Computed properties of SrMg2Bi2O8 (R-3)

SrMg2Bi2O8 was derived from BaMg2As2O8 (R-3; itself a constructed crystal) by replacing Ba by Sr, then replacing As by Bi.

Method
HSE06: hybrid DFT (VASP), gave the structure
r2SCAN: meta-GGA DFT (VASP), relaxed for itself
MACE-MPA-0: machine-learned potential, relaxed for itself

Computing times, on virtual CPUs of a shared Intel Xeon server
Method | k-points | One run
HSE06 (VASP) | 3×3×3 | 7.5 min on 12 CPUs
r2SCAN (VASP) | 7×7×7 | 3.6 min on 4 CPUs
mBEEF (VASP) | 7×7×7 | 3.7 min on 4 CPUs
mBJ (VASP) | 7×7×7 | 22 min on 2 CPUs
B1WC (VASP) | 3×3×3 | 2.6 min on 16 CPUs
MACE-MPA-0 | n/a | under 1 s on 1 CPU
One run is the wall time to compute the 13-atom cell from scratch, at fixed geometry with those k-points, plus any analysis of its bands, orbitals and charges, which differs between methods. Semilocal runs correct the energies, forces and stresses of HSE06 (VASP) and B1WC (VASP) for a coarse k-mesh, and a single run's time leaves them out.

A machine-learned potential finds that this structure, once disturbed, distorts and gains at least 87 meV per atom. Spin-orbit coupling is left out of the properties listed below, though the crystal holds Bi. The HSE06 k-mesh is coarse, which can put its gap about 0.05 eV off.

Properties
Property | HSE06 | r2SCAN | MACE-MPA-0
Band gap (eV) | 2.38 | 1.10 | n/a
Formation energy (eV/atom) | −1.598 | −1.780 | −1.727
Volume per atom (Å³) | 14.10 | 13.90 | 14.78
Bulk modulus (GPa) | n/a | n/a | 50

In HSE06 the gap is indirect; the valence edge is mainly O p; the conduction edge is mainly O p and Bi s.

Stability
At 0 K, MACE-MPA-0 finds it unstable, with imaginary vibration at the zone centre (down to 104i cm⁻¹).

Structure
The crystal is trigonal (R-3). Its primitive cell in fractional coordinates:
a, b, c = 5.285, 5.285, 8.171 Å; α, β, γ = 108.87°, 90°, 120°
O 0.3345 0.669 0.0035
O 0.6655 0.331 0.9965
O 0.5691 0.4706 0.6558
O 0.4309 0.5294 0.3442
O 0.1852 0.7543 0.6558
O 0.8148 0.2457 0.3442
O 0.9015 0.0868 0.6558
O 0.0985 0.9132 0.3442
Mg 0.1715 0.3429 0.5144
Mg 0.8285 0.6571 0.4856
Bi 0.4203 0.8406 0.2609
Bi 0.5797 0.1594 0.7391
Sr 0 0 0